Relaxed structures from a DFT study of these cases:
- an O vacancy with added H near the interface of amorphous SiO2 on amorphous InGaZnO4
- an O vacancy near the interface of amorphous SiO2 on amorphous InGaZnO4

They can include metastable forms and reference structures, such as a clean host or a free molecule. Learned potentials proposed many of the starting structures, and made any amorphous part.

A periodic cell (Ga20HIn20O149Si35Zn20, charge +2, net moment 1 μB), relaxed in r2SCAN:
245
Lattice="11 0 0 0 11 0 0 0 26.3236" pbc="T T T"
O 7.443 10.106 0.039
O 6.823 4.56 0.063
Si 9.117 10.201 0.213
O 6.446 1.935 0.403
O 4.51 3.921 0.452
O 1.598 7.433 0.504
Ga 6.097 0.178 0.749
Zn 8.433 2.25 0.743
O 2.304 2.402 0.724
Zn 0.324 5.851 0.681
O 2.025 10.28 0.741
O 9.455 0.657 0.845
In 5.352 5.883 0.908
O 9.385 5.995 1.074
O 9.674 9.075 1.217
O 6.343 7.729 1.303
Zn 3.046 3.955 1.835
In 8.421 7.582 1.853
Ga 1.312 8.653 1.939
H 10.294 1.278 1.956
In 1.93 0.884 2.101
O 1.216 4.787 2.093
O 6.115 10.65 2.503
Zn 5.127 8.914 2.583
O 10.945 1.69 2.651
O 4.385 5.358 2.698
O 3.086 8.497 2.793
O 0.247 7.463 3.017
O 5.896 2.726 3.139
Ga 0.484 3.435 3.104
O 0.934 10.165 3.142
O 3.528 0.203 3.288
Zn 7.825 2.395 3.426
O 2.208 2.723 3.538
O 8.196 8.428 3.716
Ga 5.647 4.442 3.782
Zn 3.804 6.942 3.847
O 7.142 5.504 3.865
Zn 7.578 10.204 3.868
Zn 0.899 5.912 4.002
In 5.247 0.99 4.106
Ga 2.526 9.881 4.116
O 8.642 0.791 4.175
O 5.314 8.072 4.371
O 10.609 4.317 4.456
In 10.7 0.48 4.66
In 10.078 8.077 4.659
O 2.562 6.045 4.949
Zn 6.982 7.246 5.015
Ga 2.589 2.131 5.287
In 8.585 4.755 5.277
O 6.36 10.733 5.338
O 1.74 0.497 5.387
O 4.851 4.472 5.437
O 7.383 3.031 5.471
O 2.799 8.972 5.649
O 8.785 6.772 5.744
O 10.512 9.734 5.71
O 4.301 1.775 5.818
O 0.332 6.909 5.979
Zn 5.161 9.194 6.06
O 10.208 1.765 6.278
In 8.038 1.165 6.389
O 1.971 3.519 6.397
Ga 3.292 4.93 6.352
Ga 2.02 7.477 6.473
Zn 10.99 3.532 6.557
Ga 5.756 3.494 6.762
O 6.378 7.866 7.001
O 9.533 4.676 7.229
In 2.11 10.41 7.264
O 3.186 6.393 7.435
Ga 10.103 6.531 7.395
O 6.202 1.791 7.554
O 6.711 4.885 7.609
Zn 10.167 9.694 7.628
O 4.327 10.098 7.582
O 8.297 10.478 7.575
Ga 4.583 0.919 7.712
O 4.117 3.848 7.902
Ga 7.632 8.803 7.977
O 2.802 1.248 8.1
O 1.596 8.534 8.054
O 9.315 8.008 8.2
Zn 10.394 1.531 8.436
O 8.56 2.189 8.426
Ga 2.449 3.004 8.443
Zn 5.727 6.593 8.421
O 0.41 10.908 8.451
Ga 8.033 4.006 8.603
O 0.576 3.176 8.744
O 0.478 6.038 8.652
Ga 6.888 1.452 9.398
In 2.32 6.963 9.377
O 4.379 7.648 9.511
O 5.088 0.707 9.657
Ga 10.824 4.652 9.652
O 6.924 9.054 9.666
In 4.84 9.604 9.845
O 6.683 3.28 9.89
Zn 4.891 4.089 9.878
O 8.992 4.955 9.874
Zn 0.947 9.707 10.057
O 3.153 3.025 10.226
O 6.277 6.066 10.402
O 3.502 5.548 10.556
O 2.872 10.149 10.749
O 10.323 10.432 10.837
O 7.684 0.703 10.866
In 3.15 1.149 11.036
O 1.382 8.025 11.028
In 8.399 9.668 11.005
Ga 7.948 5.858 11.19
O 0.55 5.003 11.307
Ga 4.782 6.734 11.322
O 9.76 2.574 11.398
Zn 2.374 4.276 11.52
O 8.957 7.328 11.656
In 7.726 2.645 11.844
Ga 10.577 0.971 11.864
O 1.279 1.671 11.971
O 4.787 8.534 12.025
O 5.671 2.535 12.311
In 0.145 6.948 12.335
Zn 10.543 3.898 12.606
O 7.617 4.658 12.555
In 2.707 8.963 12.748
O 7.601 9.501 12.913
O 3.587 1.142 13.097
O 4.573 5.754 13.064
O 2.194 6.903 13.346
O 9.91 0.096 13.406
O 2.458 4.207 13.448
Si 5.105 1.572 13.53
Ga 5.755 9.225 13.546
O 5.923 0.166 13.619
O 10.239 5.553 13.641
Zn 8.509 7.885 13.577
O 10.407 8.432 13.667
O 1.357 10.204 13.729
Zn 7.896 0.216 13.862
In 5.973 4.261 13.895
Si 3.116 5.663 13.883
In 1.889 2.099 14.015
O 8.197 2.132 14.01
O 10.833 2.726 14.117
Si 10.825 9.926 14.134
O 6.584 7.745 14.38
O 4.055 9.248 14.501
O 5.129 2.572 14.77
Si 9.45 2.595 14.968
Si 9.741 5.502 15.184
O 8.623 6.695 15.377
O 9.066 4.075 15.512
O 3.396 5.704 15.473
O 6.349 5.311 15.554
Si 6.965 6.757 15.621
O 10.348 10.067 15.696
O 2.062 2.081 15.992
Si 4.019 9.743 16.071
O 9.714 1.596 16.205
O 10.995 5.74 16.151
O 5.353 10.646 16.224
O 7.871 10.828 16.409
O 2.711 10.577 16.494
Si 9.484 0.055 16.641
O 4.346 3.781 17.034
Si 3.553 5.165 17.003
O 6.621 7.451 17.034
O 4.193 8.521 17.1
Si 6.477 0.234 17.201
Si 2.429 1.055 17.153
O 6.282 1.831 17.363
O 2.056 5.007 17.623
Si 0.538 5.56 17.651
Si 4.934 2.577 17.908
Si 5.229 7.545 17.866
O 3.759 1.465 18.01
O 4.424 6.155 17.955
O 1.221 0.984 18.231
O 9.874 10.818 18.179
O 0.516 7.045 18.307
O 10.561 4.587 18.518
O 6.413 10.564 18.674
Si 10.867 0.761 19.06
O 10.006 2.116 19.323
O 5.703 8.112 19.319
O 5.354 3.167 19.37
O 2.561 8.112 19.648
Si 10.319 3.62 19.791
Si 1.099 7.416 19.752
Si 5.828 9.648 19.863
O 3.115 4.123 20.347
O 4.308 9.99 20.337
O 0.223 0.07 20.472
O 0.119 8.435 20.54
Si 4.689 3.932 20.605
O 1.251 6.052 20.601
O 0.658 3.502 20.68
O 9.16 4.219 20.799
O 5.278 5.427 20.865
Si 3.298 8.858 20.889
Si 1.756 4.598 21.048
O 6.718 9.85 21.195
Si 0.568 9.771 21.352
O 2.144 9.623 21.729
O 4.034 7.7 21.789
O 4.904 3.076 21.968
Si 5.001 6.441 22.088
Si 8.807 4.046 22.361
O 7.483 3.156 22.543
O 6.468 6.987 22.496
O 1.92 4.668 22.648
Si 6.71 10.445 22.713
O 6.037 0.916 22.829
O 10.795 9.875 22.754
Si 6.051 2.512 22.938
O 8.872 8.132 23.118
O 8.278 10.692 23.079
O 10.068 3.423 23.163
O 8.526 5.479 23.202
O 4.356 5.559 23.333
Si 7.801 6.965 23.357
Si 9.411 9.637 23.501
O 5.999 9.44 23.741
Si 2.912 4.987 23.849
O 5.711 2.986 24.468
Si 10.483 3.414 24.73
O 2.919 3.591 24.713
O 2.3 6.231 24.713
O 0.638 2.323 24.998
O 7.435 6.982 24.97
O 2.773 9.001 24.965
O 2.85 0.824 25.055
O 9.714 9.845 25.077
O 10.809 4.923 25.287
Si 2.209 2.302 25.41
O 9.062 3.145 25.524
In 6.022 8.569 25.546
In 8.64 5.286 25.621
Si 2.719 7.496 25.613
Si 3.054 10.381 25.797
Si 5.809 3.297 26.034
O 4.292 7.259 26.052
O 4.643 10.278 26.319

A periodic cell (Ga20HIn20O149Si35Zn20, charge +1), relaxed in r2SCAN:
245
Lattice="11 0 0 0 11 0 0 0 26.3236" pbc="T T T"
O 6.804 4.578 0.061
Si 8.94 10.113 0.155
O 6.343 1.943 0.307
O 4.462 3.976 0.368
Zn 8.335 2.304 0.455
O 1.591 7.416 0.531
Ga 6.011 0.192 0.702
O 9.25 0.607 0.696
O 2.319 2.391 0.784
Zn 0.312 5.802 0.773
O 1.951 10.27 0.775
In 5.283 5.9 0.898
O 9.356 5.978 1.094
O 6.301 7.731 1.285
O 9.409 9.074 1.265
In 8.336 7.481 1.955
Ga 1.377 8.646 1.984
H 8.457 2.848 2.056
Zn 3.467 3.623 2.098
In 1.853 0.882 2.158
O 1.188 4.825 2.199
Zn 9.133 1.411 2.545
O 6.147 10.688 2.461
Zn 5.148 8.941 2.568
O 4.441 5.449 2.723
O 3.14 8.514 2.805
O 0.031 1.732 2.939
O 5.257 2.878 2.991
O 0.244 7.506 3.023
Ga 0.593 3.454 3.229
O 0.991 10.145 3.211
O 3.557 0.254 3.302
O 2.347 2.809 3.614
Ga 5.685 4.455 3.805
O 7.194 5.494 3.847
O 8.204 8.366 3.806
Zn 0.961 5.937 3.942
Zn 3.866 6.959 3.878
Zn 7.513 10.116 3.908
In 5.33 1.126 4.035
Ga 2.616 9.904 4.14
O 8.791 0.53 4.183
O 5.374 8.114 4.367
O 10.642 4.321 4.564
In 10.103 8.064 4.712
In 10.824 0.43 4.806
O 2.581 6.103 4.971
Zn 6.996 7.191 5.074
In 8.59 4.65 5.24
Ga 2.701 2.165 5.319
O 6.332 10.811 5.302
O 1.863 0.53 5.454
O 7.246 3.031 5.506
O 4.904 4.602 5.48
O 2.877 8.975 5.673
O 8.812 6.691 5.768
O 10.788 9.634 5.798
O 4.412 1.853 5.867
O 0.349 6.877 6.008
Zn 5.159 9.215 6.046
In 8.009 1.18 6.322
O 10.185 1.772 6.305
O 2.01 3.529 6.431
Ga 3.313 4.96 6.357
Zn 0.014 3.548 6.532
Ga 2.026 7.489 6.47
Ga 5.758 3.479 6.751
O 6.376 7.863 6.989
O 9.508 4.623 7.258
In 2.14 10.407 7.287
Ga 10.081 6.487 7.382
O 8.36 10.422 7.396
O 3.183 6.403 7.458
O 6.235 1.761 7.629
O 4.37 10.109 7.606
Ga 4.609 0.932 7.733
O 6.687 4.873 7.679
Zn 10.213 9.649 7.655
O 4.133 3.852 7.924
Ga 7.653 8.805 7.928
O 2.833 1.245 8.146
O 1.624 8.541 8.083
O 9.313 7.981 8.21
Zn 10.395 1.531 8.407
Ga 2.462 3.012 8.445
Zn 5.736 6.572 8.412
O 8.564 2.163 8.463
O 0.427 10.915 8.462
Ga 8.049 3.988 8.603
O 0.464 6.035 8.666
O 0.592 3.166 8.755
Ga 6.903 1.448 9.435
In 2.325 6.948 9.378
O 4.401 7.641 9.514
O 6.948 9.113 9.611
O 5.087 0.703 9.723
Ga 10.831 4.635 9.652
In 4.851 9.6 9.829
O 6.7 3.277 9.934
Zn 4.91 4.09 9.852
O 9 4.925 9.905
Zn 0.969 9.695 10.04
O 3.167 3.031 10.239
O 6.297 6.082 10.422
O 3.512 5.553 10.566
O 2.875 10.135 10.757
O 10.338 10.398 10.838
O 7.708 0.696 10.907
In 3.178 1.141 11.012
O 1.39 8.015 11.033
In 8.414 9.64 10.981
Ga 7.96 5.849 11.196
O 0.567 4.994 11.31
Ga 4.793 6.736 11.319
O 9.781 2.566 11.409
Zn 2.394 4.273 11.523
O 8.968 7.326 11.652
Ga 10.589 0.952 11.837
In 7.748 2.674 11.841
O 1.294 1.642 11.966
O 4.793 8.528 12.031
O 5.699 2.539 12.344
In 0.148 6.937 12.323
Zn 10.583 3.88 12.608
O 7.625 4.672 12.582
In 2.705 8.96 12.73
O 7.596 9.48 12.884
O 3.603 1.133 13.086
O 4.574 5.752 13.074
O 2.191 6.9 13.346
O 9.922 0.089 13.392
Si 5.115 1.563 13.54
O 2.462 4.201 13.458
Ga 5.756 9.221 13.543
O 5.934 0.157 13.627
O 10.24 5.54 13.631
Zn 8.511 7.88 13.572
O 10.409 8.421 13.665
O 1.362 10.192 13.745
Zn 7.91 0.225 13.752
In 5.965 4.251 13.894
Si 3.114 5.663 13.882
In 1.899 2.07 14.002
O 8.209 2.128 14.007
O 10.849 2.717 14.131
Si 10.826 9.916 14.129
O 6.591 7.757 14.4
O 4.051 9.245 14.496
O 5.118 2.559 14.785
Si 9.459 2.582 14.968
Si 9.744 5.492 15.171
O 8.625 6.681 15.374
O 9.08 4.064 15.518
O 3.387 5.724 15.474
O 6.344 5.309 15.552
Si 6.969 6.75 15.624
O 10.33 10.053 15.685
O 2.046 2.05 15.985
O 0.003 5.749 16.13
Si 4.017 9.733 16.064
O 9.707 1.58 16.206
O 5.34 10.649 16.22
O 7.861 10.809 16.444
O 2.706 10.554 16.508
Si 9.472 0.038 16.637
O 4.32 3.782 17.007
Si 3.546 5.176 16.997
O 6.634 7.431 17.049
O 4.205 8.506 17.087
Si 6.463 0.237 17.198
Si 2.425 1.038 17.152
O 6.277 1.837 17.343
O 2.051 5.027 17.626
Si 0.528 5.564 17.634
Si 4.926 2.583 17.876
Si 5.235 7.538 17.867
O 3.759 1.465 17.996
O 4.427 6.149 17.957
O 1.231 0.968 18.248
O 9.887 10.791 18.168
O 0.478 7.041 18.307
O 10.55 4.57 18.472
O 6.367 10.583 18.676
Si 10.863 0.744 19.053
O 9.996 2.1 19.292
O 5.351 3.194 19.327
O 5.69 8.122 19.32
O 2.519 8.127 19.636
Si 10.31 3.609 19.749
Si 1.068 7.409 19.75
Si 5.794 9.66 19.864
O 3.1 4.091 20.34
O 4.272 9.986 20.34
O 0.19 0.058 20.474
O 0.65 3.489 20.633
Si 4.681 3.935 20.573
O 1.248 6.04 20.584
O 0.085 8.417 20.551
O 9.151 4.219 20.743
O 5.231 5.442 20.833
Si 3.256 8.858 20.887
Si 1.742 4.579 21.034
O 6.69 9.885 21.185
Si 0.527 9.76 21.36
O 2.103 9.62 21.733
O 3.975 7.69 21.778
O 4.945 3.072 21.914
Si 4.946 6.433 22.074
Si 8.824 4.045 22.314
O 7.538 3.095 22.491
O 6.411 6.981 22.467
O 1.889 4.647 22.633
Si 6.657 10.443 22.718
O 10.744 9.868 22.757
O 6.017 0.927 22.863
Si 6.079 2.526 22.908
O 8.825 8.102 23.014
O 10.148 3.499 23.079
O 8.484 5.467 23.131
O 8.225 10.659 23.109
O 4.307 5.541 23.309
Si 7.759 6.941 23.302
Si 9.354 9.581 23.482
O 5.897 9.422 23.688
Si 2.865 4.978 23.85
O 5.729 3.089 24.399
Si 10.475 3.481 24.671
O 2.864 3.581 24.71
O 2.251 6.24 24.682
O 7.409 6.986 24.915
O 2.681 9.007 24.974
O 2.749 0.826 25.079
O 0.584 2.377 25.065
O 9.622 9.68 25.073
O 8.978 3.209 25.299
O 10.771 4.964 25.3
Si 2.162 2.321 25.475
In 5.943 8.552 25.501
In 8.615 5.338 25.624
Si 2.663 7.493 25.606
Si 2.962 10.383 25.819
Si 5.768 3.348 25.979
O 4.251 7.263 25.996
O 7.285 10.1 26.219
O 4.55 10.276 26.319

A periodic cell (Ga20HIn20O149Si35Zn20, charge +3), relaxed in r2SCAN:
245
Lattice="11 0 0 0 11 0 0 0 26.3236" pbc="T T T"
Si 9.476 9.907 0.047
Zn 0.926 5.79 0.06
O 4.352 7.543 0.071
O 7.802 10.127 0.213
O 10.328 0.213 0.299
O 1.545 7.718 0.441
O 4.648 3.974 0.548
Ga 6.36 0.249 0.65
O 2.388 2.518 0.569
O 6.46 2.054 0.699
O 2.787 10.61 0.809
In 5.452 5.93 0.894
O 6.904 7.393 1.038
Zn 9.562 1.741 1.077
O 9.947 8.748 1.128
O 9.537 5.443 1.375
O 1.333 5.021 1.778
Zn 3.027 4.01 1.873
Ga 0.741 8.624 1.948
In 1.817 1.158 1.995
H 5.904 2.761 2.143
In 8.718 7.252 2.1
Zn 4.032 9.7 2.109
O 5.784 10.704 2.334
O 10.961 2.382 2.423
Ga 10.759 4.272 2.37
O 4.357 5.568 2.68
O 8.654 1.035 2.804
O 2.5 8.569 2.888
O 0.634 10.45 2.921
O 5.851 2.92 3.124
O 10.785 7.58 3.235
O 2.794 2.651 3.341
Zn 7.512 10.389 3.331
O 3.332 0.062 3.386
O 8.021 8.58 3.599
Zn 3.582 7.115 3.715
Ga 5.541 4.718 3.831
O 7.095 5.683 3.811
Zn 7.643 2.264 3.855
In 4.987 1.061 4.01
In 10.418 0.92 4.149
O 10.311 4.763 4.101
Ga 2.031 10.032 4.142
Zn 0.626 6.147 4.308
O 5.016 8.121 4.561
O 6.853 0.562 4.813
O 2.381 6.219 4.947
Zn 6.791 7.446 4.901
In 9.727 8.471 4.862
Ga 2.458 2.274 5.109
O 1.353 0.76 5.233
In 8.541 4.918 5.257
O 4.656 4.535 5.422
O 7.16 3.326 5.474
O 9.747 10.385 5.543
O 9.677 2.289 5.556
O 4.085 1.653 5.8
O 8.561 6.965 5.795
O 2.302 9.257 5.758
O 0.102 7.312 6.068
Zn 4.688 8.854 6.245
O 1.791 3.585 6.284
Ga 3.059 5.074 6.292
In 7.97 1.371 6.467
Zn 10.795 3.382 6.733
Ga 1.761 7.747 6.69
Ga 5.599 3.639 6.775
O 6.244 7.902 7.118
O 9.478 4.857 7.215
In 1.71 10.738 7.234
O 2.916 6.54 7.436
Ga 9.885 6.752 7.416
O 6.041 1.922 7.508
Ga 4.486 0.895 7.618
O 4.279 10.077 7.585
Zn 9.746 10.191 7.574
O 6.577 4.94 7.721
O 3.933 4.004 7.857
O 7.745 10.778 7.853
O 9.186 8.376 8.086
Ga 7.401 8.941 8.06
O 10.999 0.424 8.191
O 2.733 1.281 8.155
O 8.583 2.321 8.328
O 1.526 8.859 8.283
Ga 2.396 3.058 8.436
Zn 5.776 6.594 8.545
Ga 7.917 4.043 8.64
O 0.526 3.341 8.707
O 0.308 6.352 8.695
Ga 6.855 1.297 9.262
Zn 10.203 1.742 9.34
In 2.327 6.96 9.454
O 4.367 7.592 9.535
O 5.053 0.659 9.608
Ga 10.785 4.855 9.568
O 6.865 8.961 9.818
In 4.776 9.566 9.834
O 6.659 3.165 9.878
Zn 4.888 4.032 9.905
O 8.955 4.926 9.892
Zn 0.986 9.563 10.097
O 3.157 2.993 10.208
O 6.291 5.991 10.5
O 3.495 5.509 10.592
O 7.748 0.635 10.731
O 2.881 10.106 10.801
O 10.405 10.413 10.775
In 3.228 1.112 11.026
In 8.443 9.615 11.033
O 1.446 7.937 11.137
O 9.839 2.342 11.24
O 0.543 4.959 11.25
Ga 7.97 5.795 11.273
Ga 4.791 6.655 11.393
Zn 2.364 4.213 11.52
O 9.018 7.247 11.696
In 7.73 2.485 11.78
Ga 10.716 0.82 12.01
O 1.353 1.63 11.965
O 4.804 8.442 12.054
O 5.691 2.426 12.31
In 0.232 6.839 12.429
Zn 10.549 3.792 12.491
O 7.725 4.479 12.545
In 2.774 8.894 12.805
O 7.671 9.425 12.945
O 3.621 1.044 13.105
O 4.63 5.628 13.088
O 2.479 4.128 13.445
O 2.269 6.812 13.41
O 9.939 10.925 13.438
Si 5.142 1.458 13.538
Ga 5.819 9.109 13.542
O 5.962 0.056 13.6
O 10.323 5.403 13.645
Zn 8.579 7.806 13.608
O 1.393 10.132 13.727
O 10.483 8.301 13.756
O 8.248 2 13.941
In 6.053 4.127 13.9
Si 3.181 5.555 13.922
Zn 7.906 0.083 14.03
In 1.966 2.059 14.03
O 10.842 2.57 13.964
Si 10.893 9.802 14.2
O 6.662 7.616 14.36
O 4.145 9.136 14.518
O 5.186 2.454 14.781
Si 9.499 2.477 14.896
Si 9.815 5.369 15.19
O 8.7 6.565 15.373
O 9.12 3.941 15.463
O 6.427 5.186 15.545
O 3.479 5.55 15.501
Si 7.041 6.632 15.614
O 10.45 9.966 15.76
O 2.093 1.993 16.005
O 9.827 1.506 16.135
Si 4.122 9.651 16.079
O 0.057 5.568 16.175
O 5.452 10.564 16.218
O 7.96 10.792 16.332
O 2.8 10.486 16.434
Si 9.576 10.995 16.652
Si 3.636 5.044 17.046
O 6.698 7.334 17.016
Si 2.502 0.939 17.134
O 4.452 3.674 17.106
O 4.3 8.442 17.114
Si 6.574 0.15 17.2
O 6.359 1.734 17.428
O 2.134 4.872 17.646
Si 0.633 5.477 17.677
Si 5.32 7.444 17.874
O 3.826 1.336 17.995
Si 4.996 2.454 17.985
O 4.493 6.069 17.968
O 1.309 0.783 18.207
O 0.686 7.011 18.209
O 9.893 10.806 18.207
O 10.652 4.594 18.628
O 6.607 10.417 18.633
Si 10.97 0.68 19.076
O 10.237 2.095 19.307
O 5.829 8.001 19.315
O 5.341 2.981 19.487
Si 1.277 7.407 19.648
O 2.731 8.118 19.554
Si 5.998 9.54 19.844
Si 10.393 3.584 19.869
O 4.489 9.951 20.287
O 0.289 8.408 20.442
O 0.303 0.02 20.503
O 3.091 3.907 20.481
O 1.464 6.043 20.475
Si 4.669 3.738 20.731
O 9.1 3.972 20.789
Si 3.462 8.827 20.821
O 0.613 3.615 20.925
O 5.237 5.245 20.949
Si 1.821 4.636 21.133
O 6.887 9.731 21.169
Si 0.726 9.702 21.324
O 4.192 7.663 21.715
O 2.31 9.591 21.663
O 4.859 2.88 22.101
Si 5.128 6.394 22.075
Si 8.778 3.829 22.361
O 6.637 6.831 22.384
O 7.408 3.029 22.568
O 2.032 4.972 22.704
O 9.032 7.927 22.738
O 10.987 9.7 22.75
Si 6.914 10.283 22.702
O 6.152 0.708 22.877
Si 6.047 2.303 23.022
O 8.494 10.536 23.021
O 8.65 5.289 23.095
Si 8.002 6.786 23.205
O 9.926 3.111 23.252
Si 9.546 9.353 23.337
O 4.504 5.699 23.446
O 6.33 9.19 23.724
Si 3.054 5.155 23.91
O 5.743 2.696 24.584
Si 10.562 3.265 24.725
O 3.086 3.739 24.69
O 0.87 2.343 24.767
O 7.798 6.877 24.836
O 3.138 0.974 24.877
O 2.486 6.336 24.95
O 9.667 9.189 24.943
O 2.953 9.178 24.962
O 10.837 4.885 25.065
Si 2.4 2.385 25.28
In 6.516 8.509 25.598
Si 3.471 10.581 25.649
In 8.784 5.167 25.729
Si 2.854 7.754 25.753
O 9.427 2.984 25.887
O 5.093 10.391 25.937
Si 5.904 3.272 26.07
O 6.881 4.577 26.184

A periodic cell (Ga20HIn20O149Si35Zn20, charge +3), relaxed in r2SCAN:
245
Lattice="11 0 0 0 11 0 0 0 26.3236" pbc="T T T"
O 4.383 7.471 0.027
O 10.201 0.234 0.124
Zn 0.928 5.779 0.116
O 7.783 10.053 0.153
O 1.568 7.704 0.481
Ga 6.36 0.222 0.647
O 6.754 1.964 0.56
O 2.416 2.507 0.607
O 4.708 3.89 0.55
O 2.772 10.604 0.839
In 5.491 5.852 0.934
O 6.915 7.354 1.036
Zn 9.355 1.834 1.13
O 9.954 8.809 1.156
O 9.618 5.487 1.341
O 1.386 4.993 1.801
Zn 3.114 4.002 1.906
Ga 0.779 8.626 1.992
In 1.854 1.19 2.07
In 8.701 7.224 2.147
Zn 4.042 9.718 2.189
O 5.77 10.698 2.313
O 10.92 2.371 2.364
Ga 10.802 4.265 2.374
O 4.357 5.568 2.691
O 8.637 1.015 2.786
O 2.505 8.595 2.929
O 0.634 10.479 2.906
O 5.802 2.975 3.131
O 10.776 7.595 3.238
O 3.335 0.102 3.415
O 2.752 2.684 3.398
Zn 7.414 10.373 3.409
O 8.012 8.585 3.605
Zn 7.505 2.293 3.696
Zn 3.601 7.11 3.735
Ga 5.563 4.66 3.83
O 7.104 5.701 3.796
In 4.933 1.261 3.954
In 10.383 0.94 4.149
O 10.316 4.781 4.08
Ga 2.018 10.083 4.176
Zn 0.623 6.161 4.327
O 5.02 8.171 4.535
O 6.794 0.617 4.788
Zn 6.77 7.427 4.912
In 9.708 8.479 4.881
O 2.374 6.26 4.976
O 1.33 0.759 5.243
Ga 2.418 2.288 5.17
In 8.55 4.911 5.25
O 7.174 3.349 5.51
O 4.682 4.633 5.459
O 9.709 10.406 5.517
O 9.701 2.316 5.564
O 4.055 1.693 5.821
O 8.554 6.959 5.798
O 2.286 9.267 5.768
O 0.092 7.322 6.071
Zn 4.686 8.917 6.215
O 1.777 3.622 6.316
Ga 3.07 5.094 6.312
In 7.937 1.433 6.414
Ga 1.761 7.742 6.682
Zn 10.783 3.391 6.775
Ga 5.615 3.688 6.78
O 6.227 7.944 7.096
O 9.47 4.873 7.229
In 1.749 10.726 7.281
Ga 9.874 6.77 7.425
O 6.032 1.96 7.51
O 2.904 6.547 7.459
Zn 9.729 10.253 7.542
Ga 4.478 0.94 7.611
O 4.23 10.119 7.565
O 6.576 4.978 7.756
O 7.73 10.818 7.815
O 3.936 4.023 7.878
Ga 7.397 8.979 8.03
O 9.182 8.418 8.05
O 0.017 0.419 8.211
O 2.726 1.311 8.183
O 8.589 2.336 8.314
O 1.53 8.848 8.298
Ga 2.395 3.089 8.461
Zn 5.774 6.634 8.545
Ga 7.926 4.06 8.64
O 0.523 3.358 8.734
O 0.287 6.377 8.712
Ga 6.867 1.31 9.236
Zn 10.2 1.75 9.338
In 2.32 6.989 9.463
O 4.368 7.617 9.535
O 5.059 0.673 9.598
Ga 10.78 4.877 9.585
O 6.862 8.974 9.789
In 4.772 9.59 9.822
O 6.668 3.174 9.878
Zn 4.9 4.06 9.891
O 8.952 4.933 9.909
Zn 0.974 9.576 10.101
O 3.167 3.02 10.229
O 6.281 6.003 10.513
O 3.484 5.541 10.601
O 7.751 0.643 10.713
O 2.878 10.122 10.794
O 10.396 10.415 10.786
In 3.226 1.129 11.02
In 8.434 9.618 11.017
O 9.835 2.35 11.243
O 1.441 7.958 11.155
O 0.542 4.974 11.265
Ga 7.961 5.803 11.281
Ga 4.784 6.672 11.401
Zn 2.369 4.239 11.531
O 9.01 7.258 11.699
In 7.723 2.494 11.766
Ga 10.709 0.827 12.011
O 1.348 1.634 11.966
O 4.799 8.456 12.061
O 5.692 2.428 12.315
In 0.229 6.848 12.441
Zn 10.541 3.8 12.494
O 7.72 4.485 12.551
In 2.768 8.906 12.805
O 7.659 9.435 12.93
O 3.618 1.05 13.102
O 4.625 5.641 13.099
O 2.264 6.822 13.425
O 9.937 10.935 13.447
Si 5.137 1.466 13.542
O 2.475 4.138 13.455
Ga 5.812 9.12 13.548
O 5.956 0.063 13.619
Zn 8.571 7.822 13.607
O 10.312 5.412 13.652
O 1.39 10.139 13.734
O 10.474 8.31 13.765
O 8.242 2.007 13.938
In 6.05 4.133 13.9
Si 3.177 5.566 13.932
Zn 7.905 0.093 14.006
In 1.962 2.066 14.023
O 10.836 2.58 13.97
Si 10.89 9.809 14.205
O 6.668 7.64 14.377
O 4.138 9.14 14.526
O 5.175 2.465 14.784
Si 9.49 2.482 14.895
Si 9.804 5.371 15.195
O 8.697 6.571 15.389
O 9.106 3.944 15.466
O 6.417 5.2 15.543
O 3.473 5.554 15.513
Si 7.038 6.642 15.623
O 10.45 9.972 15.766
O 2.101 1.999 15.997
O 9.814 1.51 16.138
Si 4.114 9.651 16.087
O 0.051 5.554 16.18
O 5.444 10.561 16.235
O 7.954 10.784 16.344
O 2.793 10.487 16.444
Si 9.569 10.998 16.651
O 6.689 7.333 17.031
Si 2.501 0.947 17.129
O 4.464 3.68 17.117
Si 3.633 5.041 17.053
O 4.29 8.441 17.122
Si 6.573 0.145 17.209
O 6.36 1.73 17.433
O 2.131 4.846 17.651
Si 0.633 5.461 17.677
Si 5.309 7.444 17.883
O 3.823 1.339 17.997
Si 4.998 2.45 17.988
O 4.477 6.072 17.983
O 1.302 0.808 18.201
O 0.704 6.997 18.203
O 9.889 10.809 18.207
O 10.643 4.594 18.639
O 6.605 10.421 18.65
Si 10.967 0.684 19.068
O 10.225 2.09 19.326
O 5.818 8.005 19.326
O 5.345 2.963 19.496
Si 1.302 7.389 19.639
O 2.743 8.126 19.556
Si 10.383 3.583 19.877
Si 5.998 9.541 19.858
O 4.494 9.954 20.319
O 0.301 8.376 20.439
O 0.312 0.003 20.485
O 3.086 3.836 20.525
O 1.52 6.022 20.454
Si 4.673 3.704 20.748
O 9.097 3.966 20.815
Si 3.467 8.821 20.834
O 0.603 3.618 20.931
O 5.201 5.228 20.949
Si 1.828 4.616 21.137
O 6.889 9.728 21.188
Si 0.729 9.684 21.301
O 4.187 7.653 21.729
O 2.305 9.578 21.674
O 4.905 2.861 22.117
Si 5.104 6.369 22.081
Si 8.799 3.794 22.388
O 6.625 6.777 22.385
O 7.459 2.954 22.616
O 2.009 4.971 22.709
O 9.025 7.87 22.709
O 10.961 9.69 22.716
Si 6.883 10.247 22.733
O 6.146 0.679 22.94
Si 6.066 2.281 23.069
O 8.642 5.247 23.144
O 8.468 10.475 23.084
Si 7.983 6.747 23.21
O 9.983 3.101 23.26
Si 9.537 9.291 23.3
O 4.478 5.678 23.454
O 6.286 9.133 23.722
Si 3.025 5.142 23.921
O 5.743 2.717 24.608
Si 10.58 3.265 24.747
O 3.019 3.719 24.695
O 7.792 6.882 24.835
O 3.119 0.947 24.9
O 0.83 2.245 24.877
O 9.752 9.119 24.91
O 2.461 6.322 24.96
O 2.944 9.156 24.996
O 10.874 4.865 25.084
Si 2.402 2.361 25.325
In 6.39 8.436 25.601
H 10.652 0.559 25.651
In 8.804 5.19 25.727
Si 3.462 10.56 25.686
Si 2.863 7.722 25.77
O 9.43 2.965 25.881
O 5.083 10.365 25.94
Si 6.004 3.208 26.127
O 6.945 4.548 26.235
Si 9.393 9.777 26.314
